Relaxed structures: Cmcm Hf3AlN(001) on P63/mmc ScAl3C3(0001)

2 cells of Hf3AlN(001) on 4 of ScAl3C3(0001), with [100] along [2-1-10]; the film is strained by +2.2% and +1.5% in the plane and −1.1% along its normal. The learned potential PET-MAD placed the film on the substrate, for up to three pairs of terminations. DFT then relaxed up to 6 Å on each side of the interface, with the rest of the substrate held and the rest of the film rigid, and the same atoms of each slab alone.

The interface (42 Al, 36 C, 18 Hf, 6 N and 12 Sc atoms), relaxed in r2SCAN+rVV10:
114
Lattice="-1.6712 2.8947 0 -10.0274 -5.7893 0 0 0 50.4" pbc="T T F"
Sc -9.906 -5.717 6.684
Sc -4.892 -2.822 6.684
C -6.592 -1.877 7.729
C -1.578 1.018 7.729
C -8.447 -4.874 7.934
C -3.434 -1.98 7.934
Al -8.453 -1.022 8.333
Al -3.439 1.872 8.333
Al -9.934 -3.804 8.579
Al -4.92 -0.909 8.579
Al -6.694 -1.937 10.448
C -8.356 -0.967 10.447
Al -1.68 0.958 10.448
C -3.342 1.928 10.447
C -10.036 -3.866 10.542
Al -10.026 -1.93 10.494
C -5.022 -0.971 10.542
Al -5.012 0.965 10.494
Al -10.027 -3.86 12.51
Al -6.685 -3.86 12.51
Al -5.014 -0.965 12.51
Al -1.671 -0.965 12.51
C -8.356 -4.824 13.219
C -6.685 -1.93 13.219
C -3.342 -1.93 13.219
C -1.671 0.965 13.219
Sc -8.356 -2.895 14.675
Sc -5.014 -2.895 14.675
Sc -3.342 0 14.675
Sc 0 0 14.675
C -10.027 -3.86 16.131
C -6.685 -3.86 16.131
C -5.014 -0.965 16.131
C -1.671 -0.965 16.131
Al -8.356 -4.824 16.84
Al -6.685 -1.93 16.84
Al -3.342 -1.93 16.84
Al -1.671 0.965 16.84
C -8.356 -4.824 18.848
Al -10.027 -3.86 18.848
Al -6.685 -3.86 18.848
C -6.685 -1.93 18.848
C -3.342 -1.93 18.848
Al -5.014 -0.965 18.848
Al -1.671 -0.965 18.848
C -1.671 0.965 18.848
Al -8.356 -4.824 20.856
Al -6.685 -1.93 20.856
Al -3.342 -1.93 20.856
Al -1.671 0.965 20.856
C -10.027 -3.86 21.565
C -6.685 -3.86 21.565
C -5.014 -0.965 21.565
C -1.671 -0.965 21.565
Sc -8.356 -2.895 23.021
Sc -5.014 -2.895 23.021
Sc -3.342 0 23.021
Sc 0 0 23.021
C -8.356 -4.824 24.476
C -6.685 -1.93 24.476
C -3.342 -1.93 24.476
C -1.671 0.965 24.476
Al -10.027 -3.86 25.185
Al -6.685 -3.86 25.185
Al -5.014 -0.965 25.185
Al -1.671 -0.965 25.185
Al -6.674 -1.945 27.009
Al -1.679 0.982 27.009
C -10.022 -3.901 27.196
C -8.329 -0.973 27.215
C -5.047 -0.939 27.196
C -1.665 -0.937 27.215
Al -10.005 -1.964 27.367
Al -3.361 -1.893 27.367
Al -10.129 -3.986 29.199
Al -8.175 -0.96 29.218
Al -5.175 -0.989 29.199
Al -1.577 -0.81 29.218
C -9.974 -2.023 29.754
C -3.397 -1.835 29.754
C -6.66 -1.987 30.078
C -1.709 1.016 30.078
Sc -8.372 -3.119 31.02
Sc -3.546 0.099 31.02
Hf -5.315 -2.527 31.998
Hf -1.503 2.451 31.997
N -9.485 -4.167 32.749
N -5.009 -0.34 32.749
Hf -9.101 -2.096 33.449
Hf -3.024 -1.044 33.449
Hf -9.903 -4.667 34.95
Al -6.755 -2.896 34.973
Hf -5.652 -0.453 34.95
Al -2.543 1.388 34.973
Hf -8.912 -2.234 36.692
Hf -3.048 -0.811 36.692
N -9.36 -4.44 37.126
N -5.182 -0.098 37.126
Hf -5.619 -2.275 37.514
Hf -1.441 2.067 37.514
Hf -8.919 -4.184 39.309
Al -7.744 -1.579 39.293
Al -1.895 -0.131 39.293
Hf -4.741 0.158 39.309
Hf -5.627 -2.282 41.096
Hf -1.449 2.06 41.096
N -9.377 -4.447 41.452
N -5.199 -0.105 41.452
Hf -8.915 -2.251 41.873
Hf -3.066 -0.804 41.873
Hf -9.813 -4.698 43.553
Hf -5.635 -0.356 43.553
Al -6.86 -2.994 43.768
Al -2.682 1.348 43.768

The strained slab of Cmcm Hf3AlN(001) alone (6 Al, 18 Hf and 6 N atoms), relaxed in r2SCAN+rVV10:
30
Lattice="-1.6712 2.8947 0 -10.0274 -5.7893 0 0 0 25.6" pbc="T T F"
Hf -5.635 -2.287 7.148
Hf -1.456 2.055 7.149
N -9.398 -4.46 7.317
N -5.219 -0.117 7.321
Hf -8.947 -2.269 7.776
Hf -3.1 -0.823 7.779
Hf -9.806 -4.695 9.618
Al -6.835 -2.98 9.598
Hf -5.631 -0.355 9.62
Al -2.654 1.364 9.598
Hf -8.902 -2.244 11.419
Hf -3.053 -0.797 11.418
N -9.351 -4.433 11.801
N -5.173 -0.091 11.801
Hf -5.609 -2.269 12.189
Hf -1.431 2.073 12.189
Hf -8.91 -4.177 13.984
Al -7.735 -1.572 13.969
Al -1.885 -0.125 13.969
Hf -4.731 0.165 13.984
Hf -5.618 -2.276 15.772
Hf -1.44 2.066 15.772
N -9.368 -4.441 16.128
N -5.19 -0.099 16.128
Hf -8.906 -2.245 16.548
Hf -3.056 -0.798 16.548
Hf -9.803 -4.692 18.229
Hf -5.625 -0.35 18.229
Al -6.851 -2.988 18.443
Al -2.672 1.354 18.443

The interface (42 Al, 36 C, 18 Hf, 6 N and 12 Sc atoms), relaxed in r2SCAN+rVV10:
114
Lattice="-1.6712 2.8947 0 -10.0274 -5.7893 0 0 0 50.4" pbc="T T F"
Sc -9.906 -5.717 6.678
Sc -4.892 -2.822 6.678
C -6.592 -1.877 7.723
C -1.578 1.018 7.723
C -8.447 -4.874 7.928
C -3.434 -1.98 7.928
Al -8.453 -1.022 8.327
Al -3.439 1.872 8.327
Al -9.934 -3.804 8.573
Al -4.92 -0.909 8.573
Al -6.694 -1.937 10.442
C -8.356 -0.967 10.441
Al -1.68 0.958 10.442
C -3.342 1.928 10.441
C -10.036 -3.866 10.536
Al -10.026 -1.93 10.488
C -5.022 -0.971 10.536
Al -5.012 0.965 10.488
Al -10.027 -3.86 12.505
Al -6.685 -3.86 12.505
Al -5.014 -0.965 12.505
Al -1.671 -0.965 12.505
C -8.356 -4.824 13.213
C -6.685 -1.93 13.213
C -3.342 -1.93 13.213
C -1.671 0.965 13.213
Sc -8.356 -2.895 14.669
Sc -5.014 -2.895 14.669
Sc -3.342 0 14.669
Sc 0 0 14.669
C -10.027 -3.86 16.125
C -6.685 -3.86 16.125
C -5.014 -0.965 16.125
C -1.671 -0.965 16.125
Al -8.356 -4.824 16.834
Al -6.685 -1.93 16.834
Al -3.342 -1.93 16.834
Al -1.671 0.965 16.834
C -8.356 -4.824 18.842
Al -10.027 -3.86 18.842
Al -6.685 -3.86 18.842
C -6.685 -1.93 18.842
C -3.342 -1.93 18.842
Al -5.014 -0.965 18.842
Al -1.671 -0.965 18.842
C -1.671 0.965 18.842
Al -8.356 -4.824 20.85
Al -6.685 -1.93 20.85
Al -3.342 -1.93 20.85
Al -1.671 0.965 20.85
C -10.027 -3.86 21.559
C -6.685 -3.86 21.559
C -5.014 -0.965 21.559
C -1.671 -0.965 21.559
Sc -8.356 -2.895 23.015
Sc -5.014 -2.895 23.015
Sc -3.342 0 23.015
Sc 0 0 23.015
C -8.356 -4.824 24.471
C -6.685 -1.93 24.471
C -3.342 -1.93 24.471
C -1.671 0.965 24.471
Al -10.027 -3.86 25.179
Al -6.685 -3.86 25.179
Al -5.014 -0.965 25.179
Al -1.671 -0.965 25.179
Al -6.68 -1.913 26.975
Al -1.655 0.961 26.975
C -10.058 -3.839 27.202
C -6.663 -3.83 27.196
C -5.011 -1.002 27.202
C -3.306 1.934 27.196
Al -8.364 -4.789 27.416
Al -4.987 0.94 27.416
Al -10.204 -3.916 29.232
Al -6.568 -3.71 29.199
Al -5.15 -1.09 29.232
Al -3.155 1.956 29.2
C -8.365 -4.707 29.67
C -4.916 0.897 29.67
C -6.743 -1.911 30.147
C -1.684 0.905 30.148
Sc -8.608 -2.743 30.959
Sc -3.336 -0.295 30.959
Hf -6.04 -2.479 32.391
Hf -1.822 1.795 32.391
Al -9.081 -4.483 32.849
Al -5.08 0.164 32.849
Hf -8.555 -2.096 34.337
Hf -2.749 -0.574 34.336
N -6.493 -2.806 34.715
N -2.332 1.566 34.714
Hf -10.303 -4.97 35.194
Hf -6.111 -0.652 35.194
Al -9.787 -2.757 36.935
Al -3.937 -1.311 36.935
Hf -6.954 -3.061 36.96
Hf -2.784 1.294 36.96
Hf -10.224 -4.939 38.75
Hf -6.046 -0.597 38.75
N -6.48 -2.781 39.135
N -2.302 1.561 39.135
Hf -8.594 -2.069 39.504
Hf -2.745 -0.622 39.504
Al -9.016 -4.244 41.332
Hf -6.059 -2.534 41.314
Al -4.838 0.098 41.332
Hf -1.881 1.808 41.314
Hf -8.571 -2.056 43.166
Hf -2.721 -0.608 43.166
N -6.43 -2.746 43.611
N -2.252 1.596 43.611
Hf -10.207 -4.929 43.778
Hf -6.029 -0.587 43.778

The strained slab of Cmcm Hf3AlN(001) alone (6 Al, 18 Hf and 6 N atoms), relaxed in r2SCAN+rVV10:
30
Lattice="-1.6712 2.8947 0 -10.0274 -5.7893 0 0 0 25.6" pbc="T T F"
Al -9.033 -4.254 7.138
Al -4.854 0.088 7.138
Hf -6.054 -2.534 7.368
Hf -1.875 1.808 7.368
Hf -8.62 -2.086 9.029
Hf -2.771 -0.639 9.029
N -6.471 -2.775 9.453
N -2.293 1.567 9.453
Hf -10.215 -4.937 9.82
Hf -6.037 -0.595 9.82
Hf -6.927 -3.038 11.616
Al -9.765 -2.747 11.617
Al -3.915 -1.3 11.617
Hf -2.749 1.304 11.616
Hf -10.218 -4.938 13.418
Hf -6.04 -0.596 13.418
N -6.473 -2.779 13.802
N -2.295 1.563 13.802
Hf -8.588 -2.067 14.171
Hf -2.739 -0.62 14.171
Al -9.01 -4.242 16
Hf -6.052 -2.533 15.981
Al -4.832 0.1 16
Hf -1.874 1.809 15.981
Hf -8.564 -2.054 17.834
Hf -2.715 -0.607 17.834
N -6.423 -2.744 18.279
N -2.245 1.598 18.279
Hf -10.2 -4.927 18.446
Hf -6.022 -0.585 18.446
